Relaxed surfaces of Sb2Ga40Ho21 (P-1)

Miller indices refer to the conventional cell with roughly a = 8.3 Å, b = 8.3 Å, c = 19.1 Å, alpha = 88.9°, beta = 88.9°, gamma = 98.2°. A slab's termination, or an adsorbate's site, needn't be the most stable one. Unless it was free, the lattice is the bulk crystal's, which may come from another functional.

A (001) slab (40 Ga, 21 Ho and 2 Sb atoms), relaxed in r2SCAN with the first 27 atoms held:
63
Lattice="8.3094 0 0 1.1273 8.239 0 0 0 32.9131" pbc="T T F"
Ga 3.226 2.652 13.324
Ga 6.362 5.409 13.345
Ga 1.21 8.143 13.317
Ho 5.299 0.291 13.764
Ho 8.431 3.034 13.754
Ho 3.263 5.772 13.764
Ga 2.198 0.654 14.187
Ga 5.347 3.394 14.19
Ga 8.498 6.14 14.185
Ga 4.336 7.734 16.038
Ga 6.349 2.247 16.052
Ga 1.181 4.997 16.057
Ho 3.27 2.599 16.452
Ho 6.416 5.351 16.461
Ho 1.252 8.094 16.457
Ga 5.35 0.216 16.875
Ga 8.505 2.953 16.856
Ga 3.337 5.703 16.861
Ga 1.188 1.81 18.728
Ga 4.339 4.556 18.723
Ga 7.488 7.296 18.726
Ho 6.423 2.178 19.149
Ho 4.387 7.659 19.149
Ho 1.255 4.916 19.159
Ga 3.324 2.541 19.568
Ga 6.46 5.298 19.589
Ga 1.294 8.046 19.596
Sb 2.106 0.76 7.577
Ga 5.033 3.793 7.921
Ga 8.141 6.508 7.919
Ho 5.291 6.636 8.438
Ho 7.353 1.148 8.48
Ho 2.137 3.849 8.48
Ga 7.355 4.271 8.626
Ga 4.243 1.684 8.866
Ga 2.03 7.004 8.862
Ga 5.27 0.285 10.564
Ga 8.353 3.125 10.594
Ga 3.271 5.798 10.565
Ho 2.147 0.714 11.017
Ho 5.325 3.468 11.12
Ho 8.423 6.174 11.116
Ga 7.351 1.113 11.519
Ga 2.172 3.846 11.522
Ga 5.289 6.64 11.576
Ga 4.397 1.31 21.337
Ga 7.514 4.103 21.391
Ga 2.335 6.837 21.394
Ho 1.263 1.776 21.798
Ho 4.361 4.482 21.793
Ho 7.539 7.236 21.897
Ga 6.415 2.152 22.348
Ga 1.333 4.825 22.32
Ga 4.416 7.664 22.349
Ga 5.443 6.266 24.047
Ga 7.656 0.946 24.051
Ga 2.331 3.679 24.287
Ho 7.549 4.101 24.433
Ho 2.333 6.802 24.434
Ho 4.395 1.314 24.475
Ga 1.545 1.442 24.994
Ga 4.653 4.157 24.992
Sb 7.58 7.19 25.336
